Relaxed structures: Zn0.0625Cd0.9375Se/Hg0.25Cd0.5625Mg0.1875Se on Zn0.125Cd0.875Se(001)

Each layer is strained to the substrate's lattice, and an alloy is one quasirandom cell.

Bulk Hg0.25Cd0.5625Mg0.1875Se, strained in its (001) plane (9 Cd, 4 Hg, 3 Mg and 16 Se atoms), relaxed in r2SCAN+rVV10:
32
Lattice="8.5659 0 0 0 8.5659 0 0 0 12.2824" pbc="T T T"
Cd 4.295 0 0.777
Cd 4.299 4.294 0.794
Mg 8.564 4.282 0.772
Hg 8.551 8.551 0.769
Se 2.093 4.311 2.25
Se 6.486 4.354 2.283
Se 2.15 8.554 2.323
Se 6.413 8.505 2.362
Hg 2.118 2.173 3.838
Hg 6.437 2.17 3.822
Mg 6.452 6.398 3.842
Cd 2.124 6.408 3.867
Se 4.34 6.421 5.313
Se 4.281 2.153 5.389
Se 8.559 2.181 5.443
Se 8.514 6.354 5.377
Mg 0 4.285 6.908
Cd 4.279 4.311 6.912
Cd 4.283 8.546 6.891
Cd 8.56 8.532 6.884
Se 2.091 4.285 8.395
Se 6.471 4.309 8.388
Se 2.136 8.557 8.437
Se 6.424 8.555 8.442
Cd 2.134 2.15 9.966
Hg 6.438 2.166 9.977
Cd 2.129 6.41 9.977
Cd 6.431 6.416 9.986
Se 4.272 2.151 11.528
Se 4.279 6.425 11.508
Se 8.564 6.351 11.539
Se 0.018 2.193 11.561

A superlattice of the two layers (34 Cd, 7 Hg, 5 Mg, 48 Se and 2 Zn atoms), relaxed in r2SCAN:
96
Lattice="8.5659 0 0 0 8.5659 0 0 0 36.8119" pbc="T T T"
Cd 4.29 4.311 0.739
Cd 8.558 4.31 0.731
Cd 4.285 8.548 0.727
Zn 8.55 8.545 0.758
Se 2.031 8.554 2.155
Se 6.524 8.561 2.179
Se 2.141 4.295 2.263
Se 6.423 4.29 2.285
Cd 2.124 2.111 3.753
Cd 6.437 2.112 3.777
Cd 2.124 6.457 3.78
Cd 6.438 6.457 3.791
Se 0.005 2.142 5.336
Se 4.275 2.136 5.31
Se 4.278 6.433 5.324
Se 0.002 6.425 5.351
Cd 0.002 0.005 6.885
Cd 4.282 0.006 6.879
Cd 0.002 4.279 6.894
Cd 4.282 4.28 6.886
Se 2.142 0.001 8.426
Se 6.425 0.001 8.423
Se 2.136 4.283 8.458
Se 6.431 4.282 8.456
Cd 2.116 2.123 9.996
Cd 6.454 2.123 9.996
Cd 2.116 6.443 9.996
Cd 6.454 6.443 9.996
Se 4.285 2.134 11.501
Se 4.284 6.429 11.504
Se 0.003 2.027 11.598
Se 0.003 6.539 11.601
Zn 0.005 0.002 13.024
Cd 0.005 4.281 13.016
Cd 4.281 4.28 13.031
Cd 4.282 0 13.06
Se 2.018 0.005 14.469
Se 6.552 0.002 14.458
Se 2.139 4.273 14.568
Se 6.429 4.277 14.557
Cd 2.108 2.109 16.088
Cd 6.46 2.108 16.066
Cd 2.108 6.453 16.062
Cd 6.459 6.453 16.053
Se 4.294 2.12 17.592
Se 8.563 6.345 17.649
Se 4.287 6.457 17.567
Se 8.557 2.188 17.677
Cd 4.303 4.296 19.112
Mg 8.553 4.274 19.168
Hg 8.545 8.539 19.164
Cd 4.298 8.564 19.168
Se 2.108 4.309 20.605
Se 6.467 4.368 20.658
Se 2.151 8.554 20.706
Se 6.409 8.506 20.761
Hg 2.123 2.181 22.213
Hg 6.438 2.185 22.203
Cd 2.127 6.398 22.237
Mg 6.439 6.402 22.235
Se 4.334 6.419 23.701
Se 4.282 2.15 23.773
Se 8.565 2.192 23.825
Se 8.514 6.361 23.752
Mg 0.007 4.3 25.282
Cd 4.283 4.306 25.298
Cd 0 8.539 25.27
Cd 4.285 8.545 25.283
Se 2.09 4.284 26.775
Se 6.482 4.307 26.764
Se 2.138 8.556 26.837
Se 6.429 8.552 26.836
Cd 2.135 2.157 28.362
Hg 6.442 2.173 28.367
Cd 2.133 6.399 28.371
Cd 6.435 6.404 28.377
Se 4.275 2.174 29.928
Se 0.001 6.323 29.936
Se 4.284 6.398 29.909
Se 0.018 2.203 29.961
Hg 8.554 8.539 31.421
Cd 4.3 8.565 31.425
Cd 4.296 4.292 31.527
Mg 8.553 4.272 31.479
Se 2.069 4.307 32.975
Se 6.5 4.359 33.016
Se 6.414 8.5 33.01
Se 2.155 8.55 32.968
Hg 2.088 2.136 34.528
Hg 6.467 2.138 34.511
Mg 6.46 6.438 34.538
Cd 2.097 6.439 34.557
Se 4.282 2.153 36.039
Se 4.336 6.422 35.966
Se 8.507 6.546 36.1
Se 8.558 2.028 36.175
